Relaxed structures from a DFT study of these cases:
- the reaction MoO2Cl2 → MoO2Cl* + Cl* at a full inhibitor layer of 3-hexyne (bound by hexyne + H* → C6H11*; 2.5 per nm²), less one molecule per cell, on amorphous HfO2 with 6.7 OH per nm²
- the reaction O-H* + MoO2Cl2 → O-MoO2Cl* + HCl at a full inhibitor layer of 3-hexyne (bound by hexyne + H* → C6H11*; 2.5 per nm²), less one molecule per cell, on amorphous HfO2 with 6.7 OH per nm²
- the reaction O-[C6H11]* + MoO2Cl2 → O-MoOCl2(O[C6H11])* at a full inhibitor layer of 3-hexyne (bound by hexyne + H* → C6H11*; 2.5 per nm²), less one molecule per cell, on amorphous HfO2 with 6.7 OH per nm²
- MoO2Cl2 adsorbed on a full inhibitor layer of 3-hexyne (bound by hexyne + H* → C6H11*; 2.5 per nm²), less one molecule per cell, on amorphous HfO2 with 6.7 OH per nm²
- the reaction O-[C6H11]* + MoO2Cl2 → O-MoOCl2(O[C6H11])* at a full inhibitor layer of 3-hexyne (bound by hexyne + H* → C6H11*; 2.5 per nm²) on amorphous HfO2 with 6.7 OH per nm²
- the reaction MoO2Cl2 → MoO2Cl* + Cl* at a full inhibitor layer of 3-hexyne (bound by hexyne + H* → C6H11*; 2.5 per nm²) on amorphous HfO2 with 6.7 OH per nm²
- MoO2Cl2 adsorbed on a full inhibitor layer of 3-hexyne (bound by hexyne + H* → C6H11*; 2.5 per nm²) on amorphous HfO2 with 6.7 OH per nm²
- the reaction O-H* + MoO2Cl2 → O-MoO2Cl* + HCl at a full inhibitor layer of 3-hexyne (bound by hexyne + H* → C6H11*; 2.5 per nm²) on amorphous HfO2 with 6.7 OH per nm²

They can include metastable forms and reference structures, such as a clean host or a free molecule. Learned potentials proposed many of the starting structures, and made any amorphous part.

A slab (C18Cl2H44Hf28MoO65), relaxed in r2SCAN+rVV10 with the first 49 atoms held:
158
Lattice="11.0452 0 0 -0.3012 10.8186 0 0 0 30" pbc="T T F"
H 3.936 6.808 6
O 4.147 7.473 6.655
H 0.503 1.544 7.021
H 2.618 3.776 7.005
O 1.034 0.885 7.479
O 1.971 3.436 7.627
H 6.892 8.544 7.691
O 1.544 9.102 7.87
O 9.528 8.735 8.066
Hf 3.057 7.979 8.209
H 4.377 10.627 8.22
O 2.018 6.307 8.3
O 4.565 9.685 8.312
O 6.901 8.257 8.61
Hf -0.088 9.996 8.559
O 10.165 4.413 8.75
Hf 2.333 1.742 8.914
O 4.261 1.958 8.916
Hf 1.026 4.792 8.981
H 6.879 6.044 8.958
O 9.872 0.572 9.287
O 6.962 5.309 9.578
O 7.571 2.533 9.751
Hf 8.725 8.243 9.782
O 1.72 0.124 9.932
Hf 5.617 9.168 10.042
O 1.548 3.061 10.13
Hf 8.717 4.309 10.109
O 3.958 7.954 10.117
Hf 5.618 2.347 10.356
O 9.403 6.454 10.389
O 10.53 9.066 10.431
O 5.564 0.263 10.567
Hf 8.797 1.012 10.78
O 7.66 9.826 10.836
O 0.983 5.385 10.872
O 5.046 4.194 10.951
O 6.887 7.56 10.973
O 9.74 2.813 11.216
Hf 6.206 5.764 11.69
O 1.466 8.172 11.661
Hf 0.733 10.249 11.7
Hf -0.152 6.857 11.828
Hf 0.517 3.438 11.92
O 7.726 4.499 11.956
O 4.279 2.079 12.061
O 6.846 1.814 12.203
Hf 3.387 7.977 12.179
O 5.192 9.052 12.168
O 9.927 0.168 12.251
O 0.982 1.47 12.291
O 4.157 6.119 12.37
O 2.778 10.192 12.533
Hf 5.212 0.302 12.629
O 10.254 5.068 12.61
Hf 4.029 3.934 12.761
O 9.436 8.099 12.846
Hf 7.412 8.677 12.789
O 2.104 3.947 13.178
O 6.745 6.902 13.532
O 6.719 10.466 13.493
Hf 7.45 3.173 13.581
O 5.774 4.345 13.571
O 0.397 9.911 13.702
Hf 10.719 1.079 13.91
O -0.036 3.174 14.033
O 0.473 6.762 14.069
O 8.834 1.798 14.249
O 3.051 8.175 14.269
O 4.459 0.199 14.491
Hf 10.168 5.115 14.588
O 8.235 4.786 14.734
Hf 2.264 10.169 14.685
H 5.673 4.908 14.924
Hf 10.132 8.724 14.851
O 7.923 8.806 14.895
O 1.547 1.178 14.958
O 6.498 1.936 14.962
O 3.889 3.046 15.015
Hf 1.792 3.17 15.139
Hf 7.864 0.218 15.162
O 9.585 10.64 15.359
Hf 7.341 6.714 15.509
O 9.44 6.856 15.477
Hf 1.944 7.084 15.544
O 2.394 5.092 15.588
O 5.663 5.382 15.834
O 1.024 8.874 15.86
Hf 4.86 1.502 16.003
O 3.381 0.061 16.618
O 6.517 0.221 16.75
Cl 10.681 3.715 16.665
Hf 4.028 4.713 16.887
O 0.447 6.478 17.024
O 3.384 6.761 17.036
O 6.467 7.777 16.975
H 0.843 1.016 17.159
O 2.486 3.035 17.201
H 2.739 0.245 17.325
O 9.637 8.616 17.274
H 6.022 10.286 17.349
H 4.353 9.181 17.382
O 5.116 2.931 17.468
O 8.511 5.948 17.511
H 3.899 7.345 17.623
Mo 9.929 6.966 17.697
C 1.094 1.364 18.156
H 5.708 3.054 18.234
C 6.042 8.201 18.164
C 1.941 2.4 18.286
C 4.904 8.934 18.284
H 6.998 4.409 18.356
O 4.586 5.213 18.743
H 10.389 0.464 18.914
H 4.08 0.663 19.023
H 0.895 9.557 18.981
H 8.886 2.759 19.077
H 1.693 5.036 19.05
H 7.562 7.083 19.142
H 8.297 9.55 19.059
C 0.346 0.712 19.28
C 6.7 4.42 19.403
C 6.897 7.91 19.372
H 5.726 0.514 19.633
C 2.314 3.014 19.593
H 3.388 3.209 19.58
H 3.283 9.137 19.639
C 4.333 9.441 19.577
C 5.467 4.877 19.703
C 4.705 0.145 19.753
C 0.71 10.258 19.799
H 0.471 4.106 19.909
C 1.542 4.307 19.851
Cl 10.383 6.949 19.928
C 7.668 9.143 19.853
H 0.201 1.412 20.106
C 8.47 2.776 20.088
H 7.757 1.951 20.172
H 6.256 7.551 20.179
H 6.985 9.929 20.176
H 8.559 4.905 20.298
H 1.667 10.495 20.267
H 2.132 2.299 20.397
C 7.797 4.119 20.372
H 4.831 8.965 20.423
H 0.084 9.753 20.538
H 4.354 0.443 20.744
H 8.314 8.888 20.694
H 9.287 2.587 20.787
H 1.857 4.775 20.786
H 4.103 5.767 21.049
C 5.001 5.148 21.117
H 7.434 4.143 21.401
H 3.865 3.355 21.624
H 5.765 5.755 21.614
H 5.579 3.24 21.998
C 4.724 3.917 21.984
H 4.518 4.219 23.013

A slab (C18Cl2H44Hf28MoO65), relaxed in r2SCAN+rVV10 with the first 49 atoms held:
158
Lattice="11.0452 0 0 -0.3012 10.8186 0 0 0 30" pbc="T T F"
H 3.936 6.808 6
O 4.147 7.473 6.655
H 0.503 1.544 7.021
H 2.618 3.776 7.005
O 1.034 0.885 7.479
O 1.971 3.436 7.627
H 6.892 8.544 7.691
O 1.544 9.102 7.87
O 9.528 8.735 8.066
Hf 3.057 7.979 8.209
H 4.377 10.627 8.22
O 2.018 6.307 8.3
O 4.565 9.685 8.312
O 6.901 8.257 8.61
Hf -0.088 9.996 8.559
O 10.165 4.413 8.75
Hf 2.333 1.742 8.914
O 4.261 1.958 8.916
Hf 1.026 4.792 8.981
H 6.879 6.044 8.958
O 9.872 0.572 9.287
O 6.962 5.309 9.578
O 7.571 2.533 9.751
Hf 8.725 8.243 9.782
O 1.72 0.124 9.932
Hf 5.617 9.168 10.042
O 1.548 3.061 10.13
Hf 8.717 4.309 10.109
O 3.958 7.954 10.117
Hf 5.618 2.347 10.356
O 9.403 6.454 10.389
O 10.53 9.066 10.431
O 5.564 0.263 10.567
Hf 8.797 1.012 10.78
O 7.66 9.826 10.836
O 0.983 5.385 10.872
O 5.046 4.194 10.951
O 6.887 7.56 10.973
O 9.74 2.813 11.216
Hf 6.206 5.764 11.69
O 1.466 8.172 11.661
Hf 0.733 10.249 11.7
Hf -0.152 6.857 11.828
Hf 0.517 3.438 11.92
O 7.726 4.499 11.956
O 4.279 2.079 12.061
O 6.846 1.814 12.203
Hf 3.387 7.977 12.179
O 5.192 9.052 12.168
O 9.931 0.169 12.247
O 0.982 1.473 12.297
O 4.149 6.116 12.368
O 2.777 10.197 12.529
Hf 5.214 0.3 12.631
O 10.29 5.088 12.638
Hf 4.027 3.932 12.761
Hf 7.437 8.691 12.768
O 9.44 8.065 12.872
O 2.099 3.949 13.183
O 6.733 6.916 13.483
O 6.733 10.465 13.482
Hf 7.457 3.163 13.579
O 5.781 4.344 13.551
O 0.396 9.894 13.714
Hf 10.733 1.066 13.921
O -0.039 3.175 14.076
O 0.446 6.798 14.195
O 8.847 1.797 14.258
O 3.09 8.184 14.266
O 4.472 0.187 14.495
Hf 10.146 5.144 14.629
O 8.212 4.773 14.742
Hf 2.264 10.183 14.684
O 6.499 1.927 14.941
H 5.69 4.914 14.872
Hf 10.152 8.659 14.946
O 7.904 8.787 14.9
O 1.56 1.195 14.967
O 3.901 3.046 15.004
Hf 1.798 3.198 15.15
Hf 7.876 0.216 15.154
O 9.584 10.612 15.342
Hf 7.349 6.737 15.416
O 2.461 5.113 15.576
O 9.377 6.795 15.6
Hf 2.026 7.098 15.567
O 5.688 5.395 15.781
O 1.094 8.899 15.875
Hf 4.867 1.504 15.999
O 3.403 0.069 16.633
Cl 10.788 3.936 16.719
O 6.549 0.239 16.751
Hf 4.103 4.713 16.87
O 3.506 6.756 17.027
O 6.706 7.572 17.117
H 0.874 1.084 17.189
O 2.55 3.047 17.209
H 4.635 9.106 17.193
O 0.752 6.648 17.266
O 9.824 8.718 17.253
H 2.772 0.243 17.35
O 5.195 2.94 17.431
H 6.091 10.307 17.363
H 4.046 7.34 17.595
H 9.651 0.238 17.943
C 1.08 1.467 18.185
H 5.838 3.08 18.158
Mo 10.522 7.418 18.189
C 6.144 8.063 18.218
C 5.049 8.869 18.171
C 1.949 2.485 18.308
H 7.18 4.513 18.297
H 9.475 1.941 18.393
O 9.362 6.24 18.559
O 4.781 5.202 18.708
C 9.762 0.954 18.761
H 4.423 0.708 18.903
H 1.808 5.199 19.003
H 3.225 9.231 19.194
C 0.168 0.954 19.257
C 6.876 4.333 19.328
H 7.387 6.79 19.337
H 8.403 9.145 19.295
C 4.298 9.393 19.363
C 6.807 7.688 19.512
H 0.132 10.751 19.549
H 9.072 0.671 19.558
C 2.286 3.155 19.6
H 3.364 3.33 19.616
H 8.852 3.679 19.638
C 5.618 4.72 19.645
C 4.806 0.058 19.693
H 0.46 4.329 19.73
H 5.863 0.298 19.834
C 1.541 4.481 19.781
C 7.707 8.794 20.059
H 0.244 1.566 20.159
Cl 0.389 8.127 20.151
H 4.551 8.804 20.248
C 7.972 3.869 20.256
H 6.043 7.439 20.252
H 2.066 2.483 20.43
H 7.127 9.659 20.384
H 4.272 0.32 20.609
H 7.718 2.904 20.708
H 1.778 4.936 20.745
H 3.985 5.027 20.933
H 8.722 5.792 20.927
H 8.287 8.436 20.913
C 5.031 4.74 21.038
H 4.782 2.592 21.26
C 8.384 4.849 21.358
H 5.507 5.553 21.598
C 5.138 3.444 21.84
H 9.209 4.433 21.942
H 6.162 3.231 22.146
H 7.569 5.066 22.051
H 4.533 3.514 22.746

A slab (C18H44Hf28O63), relaxed in r2SCAN+rVV10 with the first 49 atoms held:
153
Lattice="11.0452 0 0 -0.3012 10.8186 0 0 0 30" pbc="T T F"
H 3.936 6.808 6
O 4.147 7.473 6.655
H 0.503 1.544 7.021
H 2.618 3.776 7.005
O 1.034 0.885 7.479
O 1.971 3.436 7.627
H 6.892 8.544 7.691
O 1.544 9.102 7.87
O 9.528 8.735 8.066
Hf 3.057 7.979 8.209
H 4.377 10.627 8.22
O 2.018 6.307 8.3
O 4.565 9.685 8.312
O 6.901 8.257 8.61
Hf -0.088 9.996 8.559
O 10.165 4.413 8.75
Hf 2.333 1.742 8.914
O 4.261 1.958 8.916
Hf 1.026 4.792 8.981
H 6.879 6.044 8.958
O 9.872 0.572 9.287
O 6.962 5.309 9.578
O 7.571 2.533 9.751
Hf 8.725 8.243 9.782
O 1.72 0.124 9.932
Hf 5.617 9.168 10.042
O 1.548 3.061 10.13
Hf 8.717 4.309 10.109
O 3.958 7.954 10.117
Hf 5.618 2.347 10.356
O 9.403 6.454 10.389
O 10.53 9.066 10.431
O 5.564 0.263 10.567
Hf 8.797 1.012 10.78
O 7.66 9.826 10.836
O 0.983 5.385 10.872
O 5.046 4.194 10.951
O 6.887 7.56 10.973
O 9.74 2.813 11.216
Hf 6.206 5.764 11.69
O 1.466 8.172 11.661
Hf 0.733 10.249 11.7
Hf -0.152 6.857 11.828
Hf 0.517 3.438 11.92
O 7.726 4.499 11.956
O 4.279 2.079 12.061
O 6.846 1.814 12.203
Hf 3.387 7.977 12.179
O 5.192 9.052 12.168
O 9.96 0.174 12.264
O 0.991 1.487 12.342
O 4.175 6.121 12.348
Hf 5.172 0.302 12.637
O 10.288 5.044 12.597
O 2.786 10.184 12.556
Hf 7.386 8.696 12.749
Hf 4.035 3.959 12.807
O 9.411 8.109 12.802
O 2.073 3.968 13.149
O 6.769 6.888 13.469
O 6.71 10.465 13.486
Hf 7.484 3.151 13.584
O 5.804 4.324 13.586
O 0.447 9.912 13.733
O 0.403 6.874 13.921
Hf 10.784 1.07 13.986
O -0.064 3.16 14.206
O 8.861 1.757 14.279
O 2.997 8.104 14.255
O 4.472 0.056 14.531
Hf 10.238 5.159 14.583
O 8.282 4.719 14.834
Hf 10.15 8.621 14.751
Hf 2.256 10.085 14.76
H 5.73 4.978 14.854
O 7.924 8.767 14.867
O 6.514 1.898 14.967
O 3.883 2.847 14.951
Hf 7.897 0.174 15.145
O 1.561 1.236 15.064
Hf 1.848 3.343 15.12
O 3.167 5.217 15.109
Hf 7.46 6.685 15.386
Hf 1.901 6.823 15.404
O 9.613 10.541 15.388
O 9.494 6.842 15.595
O 0.744 5.042 15.832
O 5.807 5.425 15.785
O 0.982 8.641 15.88
Hf 4.875 1.42 15.974
O 6.563 0.147 16.742
O 3.105 10.782 16.693
Hf 4.198 4.776 16.832
H 8.698 3.102 16.966
O 2.475 3.449 17.188
O 3.012 6.545 17.217
O 7.015 7.428 17.166
H 6.184 10.193 17.349
H 2.8 0.159 17.418
H 1.046 1.299 17.36
O 5.065 2.899 17.454
H 7.135 4.721 17.46
H 9.696 8.277 17.491
C 8.864 2.803 18.007
H 5.846 3.071 18.02
H 3.154 7.049 18.022
H 9.91 2.517 18.108
H 5.005 8.734 18.092
H 8.236 1.928 18.202
H 9.161 9.825 18.167
C 1.196 1.803 18.313
C 1.931 2.928 18.331
C 6.993 8.113 18.299
C 9.422 8.792 18.412
C 7.191 4.546 18.529
O 5.009 5.399 18.6
H 1.137 5.472 18.732
C 5.91 8.819 18.694
C 8.5 3.963 18.943
H 9.283 4.728 18.851
H 10.31 8.807 19.046
C 8.265 8.068 19.097
H 4.627 0.216 19.189
H 10.622 0.771 19.216
C 6.095 4.909 19.23
H 8.525 7.012 19.234
C 0.536 1.198 19.519
H 3.205 4.15 19.499
H 1.319 10.136 19.451
C 2.186 3.755 19.552
C 1.194 4.916 19.67
H 0.193 4.542 19.896
C 5.854 9.68 19.931
H 6.662 10.423 19.918
H 8.508 3.634 19.987
H 8.093 8.492 20.088
H 3.702 9.681 20.126
C 4.521 10.4 20.058
C 1.371 0.099 20.174
H 0.301 1.968 20.259
H 2.139 3.128 20.445
H 1.49 5.603 20.466
H 2.308 0.504 20.559
C 5.933 4.794 20.716
H 6.018 9.08 20.835
H 4.79 0.213 20.949
H 5.062 4.157 20.916
H 4.876 6.674 20.917
H 0.532 10.448 21.002
H 6.802 4.296 21.149
H 6.604 6.785 21.246
C 5.72 6.157 21.375
H 5.528 6.05 22.444

A slab (C18Cl2H44Hf28MoO65), relaxed in r2SCAN+rVV10 with the first 49 atoms held:
158
Lattice="11.0452 0 0 -0.3012 10.8186 0 0 0 30" pbc="T T F"
H 3.936 6.808 6
O 4.147 7.473 6.655
H 0.503 1.544 7.021
H 2.618 3.776 7.005
O 1.034 0.885 7.479
O 1.971 3.436 7.627
H 6.892 8.544 7.691
O 1.544 9.102 7.87
O 9.528 8.735 8.066
Hf 3.057 7.979 8.209
H 4.377 10.627 8.22
O 2.018 6.307 8.3
O 4.565 9.685 8.312
O 6.901 8.257 8.61
Hf -0.088 9.996 8.559
O 10.165 4.413 8.75
Hf 2.333 1.742 8.914
O 4.261 1.958 8.916
Hf 1.026 4.792 8.981
H 6.879 6.044 8.958
O 9.872 0.572 9.287
O 6.962 5.309 9.578
O 7.571 2.533 9.751
Hf 8.725 8.243 9.782
O 1.72 0.124 9.932
Hf 5.617 9.168 10.042
O 1.548 3.061 10.13
Hf 8.717 4.309 10.109
O 3.958 7.954 10.117
Hf 5.618 2.347 10.356
O 9.403 6.454 10.389
O 10.53 9.066 10.431
O 5.564 0.263 10.567
Hf 8.797 1.012 10.78
O 7.66 9.826 10.836
O 0.983 5.385 10.872
O 5.046 4.194 10.951
O 6.887 7.56 10.973
O 9.74 2.813 11.216
Hf 6.206 5.764 11.69
O 1.466 8.172 11.661
Hf 0.733 10.249 11.7
Hf -0.152 6.857 11.828
Hf 0.517 3.438 11.92
O 7.726 4.499 11.956
O 4.279 2.079 12.061
O 6.846 1.814 12.203
Hf 3.387 7.977 12.179
O 5.192 9.052 12.168
O 9.955 0.166 12.265
O 0.98 1.477 12.331
O 4.169 6.112 12.336
Hf 5.173 0.305 12.641
O 10.289 5.035 12.582
O 2.793 10.178 12.556
Hf 4.035 3.989 12.784
O 9.402 8.103 12.806
Hf 7.378 8.682 12.763
O 2.087 3.892 13.157
O 6.749 6.874 13.477
O 6.702 10.452 13.499
Hf 7.473 3.135 13.597
O 5.782 4.288 13.618
O 0.446 9.902 13.73
O 0.406 6.867 13.9
Hf 10.782 1.058 13.978
O -0.072 3.146 14.205
O 3.015 8.106 14.246
O 8.858 1.74 14.272
O 4.448 0.132 14.53
Hf 10.238 5.146 14.563
Hf 2.262 10.086 14.75
O 8.279 4.712 14.803
Hf 10.154 8.605 14.754
H 5.752 4.916 14.944
O 7.911 8.743 14.891
O 1.579 1.224 15.036
O 6.518 1.881 14.998
O 3.182 5.193 15.042
Hf 1.838 3.325 15.14
Hf 7.909 0.158 15.152
O 3.896 2.885 15.204
Hf 7.468 6.641 15.4
Hf 1.915 6.817 15.383
O 9.619 10.526 15.391
O 9.5 6.82 15.565
O 0.755 5.045 15.796
O 5.834 5.357 15.873
O 0.982 8.62 15.865
Hf 4.917 1.371 16.064
O 3.133 10.702 16.683
O 6.621 0.126 16.78
Hf 4.137 4.691 16.781
H 7.914 3.014 16.964
O 3.046 6.52 17.136
O 2.373 3.52 17.238
O 7.16 7.265 17.249
H 1.22 1.252 17.252
H 9.627 2.639 17.269
H 6.282 10.164 17.39
O 5.059 2.867 17.538
H 9.002 4.267 17.547
H 2.604 10.735 17.487
C 8.76 3.202 17.628
H 9.809 7.508 17.726
H 3.031 6.935 18.018
H 5.135 8.615 17.976
H 9.624 9.232 18.084
C 1.093 1.788 18.189
H 5.632 2.944 18.32
C 1.659 3.001 18.291
C 7.097 8.021 18.344
H 0.808 5.619 18.385
C 9.622 8.227 18.522
C 5.998 8.757 18.627
H 10.438 0.695 18.843
O 4.694 5.275 18.758
H 6.977 4.512 19.028
H 1.086 9.986 18.977
H 5.252 0.599 19.067
H 8.243 1.76 19.142
C 8.421 2.838 19.068
H 10.615 4.679 19.212
C 8.305 7.924 19.23
H 10.457 8.17 19.221
C 0.342 1.057 19.256
C 0.589 5.059 19.295
H 3.776 10.112 19.302
C 1.575 3.905 19.477
C 7.224 3.597 19.559
H 2.578 4.311 19.643
H 8.334 6.896 19.613
H 9.288 3.037 19.711
C 4.661 10.591 19.722
C 0.836 10.68 19.785
C 5.781 9.568 19.877
H 0.083 1.717 20.086
H 0.641 5.741 20.143
Cl 3.116 7.414 20.102
H 8.173 8.565 20.103
H 2.067 0.195 20.249
H 6.704 10.077 20.173
H 1.333 3.335 20.374
Mo 4.674 5.618 20.516
H 0.268 10.117 20.528
C 6.461 3.223 20.609
H 4.676 0.2 20.683
H 5.526 8.904 20.71
O 6.043 6.51 20.852
O 5.333 3.875 20.961
H 7.405 1.363 21.06
C 6.784 2.111 21.556
H 5.854 1.629 21.861
Cl 3.356 5.295 22.414
H 8.453 3.126 22.513
C 7.507 2.66 22.79
H 6.892 3.411 23.289
H 7.713 1.86 23.502

A slab (C12Cl2H34Hf28MoO65), relaxed in r2SCAN+rVV10 with the first 49 atoms held:
142
Lattice="11.0452 0 0 -0.3012 10.8186 0 0 0 30" pbc="T T F"
H 3.936 6.808 6
O 4.147 7.473 6.655
H 0.503 1.544 7.021
H 2.618 3.776 7.005
O 1.034 0.885 7.479
O 1.971 3.436 7.627
H 6.892 8.544 7.691
O 1.544 9.102 7.87
O 9.528 8.735 8.066
Hf 3.057 7.979 8.209
H 4.377 10.627 8.22
O 2.018 6.307 8.3
O 4.565 9.685 8.312
O 6.901 8.257 8.61
Hf -0.088 9.996 8.559
O 10.165 4.413 8.75
Hf 2.333 1.742 8.914
O 4.261 1.958 8.916
Hf 1.026 4.792 8.981
H 6.879 6.044 8.958
O 9.872 0.572 9.287
O 6.962 5.309 9.578
O 7.571 2.533 9.751
Hf 8.725 8.243 9.782
O 1.72 0.124 9.932
Hf 5.617 9.168 10.042
O 1.548 3.061 10.13
Hf 8.717 4.309 10.109
O 3.958 7.954 10.117
Hf 5.618 2.347 10.356
O 9.403 6.454 10.389
O 10.53 9.066 10.431
O 5.564 0.263 10.567
Hf 8.797 1.012 10.78
O 7.66 9.826 10.836
O 0.983 5.385 10.872
O 5.046 4.194 10.951
O 6.887 7.56 10.973
O 9.74 2.813 11.216
Hf 6.206 5.764 11.69
O 1.466 8.172 11.661
Hf 0.733 10.249 11.7
Hf -0.152 6.857 11.828
Hf 0.517 3.438 11.92
O 7.726 4.499 11.956
O 4.279 2.079 12.061
O 6.846 1.814 12.203
Hf 3.387 7.977 12.179
O 5.192 9.052 12.168
O 9.923 0.154 12.279
O 0.949 1.458 12.312
O 4.165 6.108 12.323
O 10.303 5.029 12.598
O 2.815 10.163 12.567
Hf 5.171 0.317 12.662
Hf 3.999 4.025 12.695
O 9.415 8.075 12.807
Hf 7.39 8.69 12.755
O 2.098 3.768 13.181
O 6.76 6.867 13.455
O 6.667 10.437 13.535
O 5.687 4.189 13.647
Hf 7.423 3.102 13.663
O 0.442 9.871 13.713
O 0.442 6.819 13.908
Hf 10.769 1.038 13.986
O 10.951 3.128 14.221
O 3.046 8.07 14.233
O 8.831 1.724 14.303
O 4.362 0.379 14.527
Hf 10.246 5.129 14.586
Hf 2.276 10.107 14.713
O 8.277 4.703 14.806
Hf 10.193 8.588 14.769
H 5.696 5.039 14.86
O 7.93 8.743 14.854
O 1.593 1.164 14.979
O 6.477 1.838 15.065
O 3.19 5.066 15.066
Hf 7.892 0.142 15.182
Hf 1.813 3.319 15.177
Hf 7.487 6.698 15.386
Hf 1.976 6.784 15.387
O 9.618 10.505 15.389
O 9.524 6.811 15.594
O 0.78 5.005 15.849
O 5.815 5.506 15.758
O 3.65 2.823 15.925
O 0.994 8.567 15.854
Hf 4.922 1.284 16.277
O 3.265 10.359 16.602
O 6.623 0.04 16.841
Hf 4.324 4.671 16.856
O 3.14 6.528 17.118
O 7.115 7.46 17.163
O 1.218 2.594 17.27
O 5.53 2.996 17.414
H 6.229 10.049 17.416
H 2.782 10.197 17.418
H 7.545 4.795 17.62
H 4.868 8.448 17.58
H 9.409 2.976 17.807
H 3.267 7.035 17.925
H 9.549 7.807 17.941
H 6.303 3.188 17.973
H 9.188 9.528 18.148
C 6.784 8.1 18.276
O 3.58 1.429 18.366
C 5.545 8.626 18.414
O 2.901 4.041 18.492
O 5.224 5.422 18.55
Mo 2.089 2.197 18.703
C 7.475 4.736 18.704
C 9.235 8.563 18.662
C 9.196 2.932 18.88
H 8.433 2.164 19.04
H 9.526 5.024 19.233
H 2.877 8.779 19.166
Cl 0.911 0.299 19.272
H 3.239 4.457 19.294
C 6.293 5.075 19.27
C 7.892 8.193 19.289
H 10.103 2.607 19.391
C 8.721 4.293 19.398
H 10.007 8.639 19.429
H 4.791 10.364 19.441
C 4.949 9.29 19.618
H 7.983 7.214 19.771
C 3.6 8.665 19.982
H 7.624 8.911 20.065
H 3.713 7.597 20.186
H 8.573 4.238 20.479
H 5.62 9.22 20.475
H 4.783 3.252 20.611
C 6.043 5.023 20.755
Cl 1.749 2.979 20.872
H 3.157 9.139 20.859
H 5.251 5.742 20.981
H 6.448 2.914 21.066
C 5.625 3.619 21.202
H 6.929 5.337 21.311
H 5.329 3.604 22.252

A slab (C12Cl2H34Hf28MoO65), relaxed in r2SCAN+rVV10 with the first 49 atoms held:
142
Lattice="11.0452 0 0 -0.3012 10.8186 0 0 0 30" pbc="T T F"
H 3.936 6.808 6
O 4.147 7.473 6.655
H 0.503 1.544 7.021
H 2.618 3.776 7.005
O 1.034 0.885 7.479
O 1.971 3.436 7.627
H 6.892 8.544 7.691
O 1.544 9.102 7.87
O 9.528 8.735 8.066
Hf 3.057 7.979 8.209
H 4.377 10.627 8.22
O 2.018 6.307 8.3
O 4.565 9.685 8.312
O 6.901 8.257 8.61
Hf -0.088 9.996 8.559
O 10.165 4.413 8.75
Hf 2.333 1.742 8.914
O 4.261 1.958 8.916
Hf 1.026 4.792 8.981
H 6.879 6.044 8.958
O 9.872 0.572 9.287
O 6.962 5.309 9.578
O 7.571 2.533 9.751
Hf 8.725 8.243 9.782
O 1.72 0.124 9.932
Hf 5.617 9.168 10.042
O 1.548 3.061 10.13
Hf 8.717 4.309 10.109
O 3.958 7.954 10.117
Hf 5.618 2.347 10.356
O 9.403 6.454 10.389
O 10.53 9.066 10.431
O 5.564 0.263 10.567
Hf 8.797 1.012 10.78
O 7.66 9.826 10.836
O 0.983 5.385 10.872
O 5.046 4.194 10.951
O 6.887 7.56 10.973
O 9.74 2.813 11.216
Hf 6.206 5.764 11.69
O 1.466 8.172 11.661
Hf 0.733 10.249 11.7
Hf -0.152 6.857 11.828
Hf 0.517 3.438 11.92
O 7.726 4.499 11.956
O 4.279 2.079 12.061
O 6.846 1.814 12.203
Hf 3.387 7.977 12.179
O 5.192 9.052 12.168
O 9.923 0.155 12.278
O 0.949 1.46 12.313
O 4.166 6.108 12.324
O 10.305 5.03 12.602
O 2.813 10.162 12.565
Hf 5.174 0.318 12.663
Hf 3.997 4.025 12.694
O 9.416 8.073 12.8
Hf 7.391 8.691 12.753
O 2.096 3.767 13.182
O 6.76 6.87 13.458
O 6.668 10.436 13.534
O 5.687 4.188 13.641
Hf 7.425 3.101 13.664
O 0.442 9.872 13.711
O 0.436 6.824 13.914
Hf 10.769 1.04 13.987
O 10.949 3.132 14.227
O 3.041 8.068 14.231
O 8.832 1.725 14.306
O 4.36 0.37 14.525
Hf 10.242 5.134 14.592
Hf 2.273 10.105 14.712
O 8.276 4.707 14.805
H 5.705 5.036 14.843
Hf 10.192 8.587 14.765
O 7.941 8.748 14.843
O 1.591 1.165 14.982
O 6.475 1.833 15.058
O 3.184 5.066 15.065
Hf 7.896 0.138 15.181
Hf 1.809 3.321 15.18
Hf 7.478 6.712 15.394
Hf 1.977 6.788 15.395
O 9.622 10.507 15.388
O 9.515 6.818 15.608
O 5.82 5.503 15.742
O 3.649 2.82 15.912
O 0.779 5.011 15.856
O 0.993 8.569 15.854
Hf 4.918 1.278 16.27
O 3.261 10.35 16.603
O 6.623 0.035 16.833
Hf 4.335 4.668 16.844
O 3.173 6.543 17.11
O 7.024 7.534 17.13
O 1.219 2.596 17.281
O 5.531 2.986 17.396
H 2.768 10.196 17.416
H 7.55 4.736 17.491
H 6.246 10.081 17.451
H 9.266 2.774 17.611
H 9.497 8.374 17.756
H 4.842 8.622 17.799
H 6.316 3.182 17.938
H 3.382 7.081 17.879
O 3.602 1.437 18.346
C 6.787 8.1 18.306
O 2.932 4.047 18.484
O 5.282 5.423 18.511
H 8.929 9.882 18.498
C 7.52 4.68 18.579
C 5.595 8.681 18.582
Mo 2.113 2.202 18.701
C 9.101 2.753 18.694
C 9.16 8.83 18.689
H 8.284 2.054 18.895
H 9.615 4.816 19.004
H 10.002 2.354 19.162
C 8.764 4.154 19.218
C 6.367 5.049 19.189
C 7.953 8.078 19.249
Cl 0.978 0.283 19.294
H 3.236 4.482 19.29
H 5.762 0.599 19.419
H 8.228 7.031 19.406
H 9.994 8.796 19.39
C 5.207 9.303 19.9
H 4.115 9.373 19.94
H 7.662 8.491 20.215
C 5.79 10.695 20.168
H 6.882 10.674 20.151
H 8.665 4.12 20.306
H 4.87 3.253 20.565
C 6.169 4.997 20.682
H 5.49 8.64 20.725
Cl 1.746 3.003 20.857
H 5.401 5.732 20.935
H 6.538 2.878 20.976
H 5.774 0.25 21.144
C 5.735 3.6 21.135
H 7.081 5.288 21.207
H 5.467 3.586 22.193
